Relaxed point defects in Li9V21O40 (I-4)

Each is one defect in a periodic cell, named by the atoms that it adds and removes. Nearby atoms may have rearranged, and its site needn't be the most stable one. Unless it was free, the lattice is the bulk crystal's, which may come from another functional.

One O vacancy (Li18O79V42, net moment 70 μB), relaxed in r2SCAN+U:
139
Lattice="6.5924 6.5924 -4.0927 -6.5924 6.5924 4.0927 19.7772 -19.7772 4.0927" pbc="T T T"
O 8.432 3.909 -3.091
O 5.774 5.214 -3.014
Li 3.963 7.942 -2.035
O 11.851 0.739 -1.231
O 9.372 1.919 -1.14
O 6.519 3.376 -1.148
O 4.081 4.563 -1.104
O 10.426 -1.875 -0.978
O 7.985 -0.741 -0.984
V 9.925 0.014 -1.04
O 5.181 0.711 -1.024
V 4.621 2.675 -1.038
V 5.908 5.286 -1.027
O 18.563 -5.896 -0.872
O 15.711 -4.575 -0.876
V 15.166 -2.681 -0.857
O 2.77 1.873 -0.943
O 2.515 8.679 -0.946
V 1.969 10.51 -0.941
O 13.313 -3.403 -0.845
O 5.467 7.252 -0.803
Li 7.909 2.508 -0.057
Li 21.111 -10.511 0.026
Li 15.886 -7.901 0.03
Li 13.201 -0.029 -0.021
Li 2.612 5.228 -0.048
O 23.016 -13.269 0.942
O 17.759 -10.639 0.937
O 8.608 -2.522 0.947
O 9.767 -0.046 0.902
O 3.409 0.112 0.86
O 0.797 1.375 0.93
O 4.582 2.521 0.918
O 12.498 -8.014 0.974
O 19.142 -7.737 0.981
V 18.456 -5.91 1.006
O 13.882 -5.164 1.045
V 15.839 -4.56 1.02
O 4.514 -4.136 1.036
O 15.047 -2.723 1.018
V 10.484 -1.94 0.986
V 5.313 0.646 1.045
V 2.713 1.976 0.962
V 0.036 3.274 0.988
O 1.93 3.781 1.042
O -0.739 5.195 0.963
O 6.035 5.453 0.974
V 5.063 7.162 1.022
O 0.674 8.06 0.987
V 2.61 8.674 1.016
O 20.292 -11.941 1.079
O 15.124 -9.392 1.064
O 21.809 -9.101 1.141
O 9.697 -6.807 1.094
O 16.563 -6.424 1.104
O 11.235 -3.836 1.059
V 13.081 -3.251 1.096
O 12.417 -1.442 1.112
O 6.071 -1.247 1.075
V 7.948 -0.676 1.08
O 7.202 1.138 1.062
O 8.575 3.866 1.129
O 3.276 6.717 1.066
V -0.093 10.013 1.055
V 0.006 6.59 2.016
Li 18.462 -9.197 2.054
V 13.192 -6.622 2.069
Li 2.672 -1.277 2.072
Li 10.545 1.341 2.05
Li 5.284 3.932 2.097
Li 8.132 -3.578 2.414
V 0.666 1.271 2.75
O 7.973 -7.384 2.904
O 18.394 -5.741 2.923
O 2.565 2.004 2.871
V 19.092 -14.515 3.006
O 20.956 -13.713 3.028
O 18.525 -12.616 2.993
V 20.409 -11.838 3.013
O 15.717 -11.141 3.003
O 13.307 -9.894 2.956
V 15.222 -9.255 3.039
O 10.376 -8.549 3.006
O 15.956 -4.642 2.981
V 11.219 -3.909 3.02
O 13.091 -3.242 2.978
O 10.66 -2.048 2.977
V 5.946 -1.322 3.016
O 7.868 -0.589 2.983
O 5.412 0.575 3.016
O 0.153 3.129 2.971
V 2.001 3.898 3.047
V -3.354 6.522 3.025
O 19.654 -16.393 3.131
O 17.211 -15.274 3.131
V 13.857 -11.837 3.05
O 17.031 -8.438 3.134
O 14.601 -7.313 3.139
V 9.85 -6.638 3.059
V 16.534 -6.521 3.064
O 11.797 -5.862 3.113
O 9.39 -4.733 3.146
V 4.634 -3.923 3.063
V 12.515 -1.285 3.115
V 7.25 1.286 3.077
O -2.791 4.646 3.051
O 14.35 -13.763 3.168
O 19.863 -9.927 3.244
O 6.493 -3.233 3.23
O 4.063 -2.042 3.175
O 1.176 -0.547 3.258
Li 19.736 -6.613 3.994
Li 17.124 -11.844 4.09
Li 11.85 -9.219 4.104
Li 3.907 1.262 4.071
Li -1.297 3.881 4.088
O 17.893 -17.023 5.033
O 13.785 -11.994 5.042
O 10.012 -6.538 5.037
V 14.507 -13.822 5.133
O 15.273 -9.113 5.076
V 17.032 -8.55 5.08
V 9.339 -4.646 5.119
O 4.731 -3.836 5.093
V 3.95 -2.071 5.116
V 1.378 -1.093 5.112
V 17.085 -15.205 5.151
O 16.468 -13.286 5.241
O 11.109 -10.625 5.193
O 17.824 -10.367 5.17
O 12.605 -7.763 5.168
V 14.507 -7.215 5.178
V 11.817 -5.91 5.173
O 7.39 -5.177 5.173
V 6.651 -3.38 5.17
Li 14.491 -10.574 6.147
Li 9.192 -7.88 6.182
O 14.615 -13.952 7.106
V 11.196 -10.453 7.167
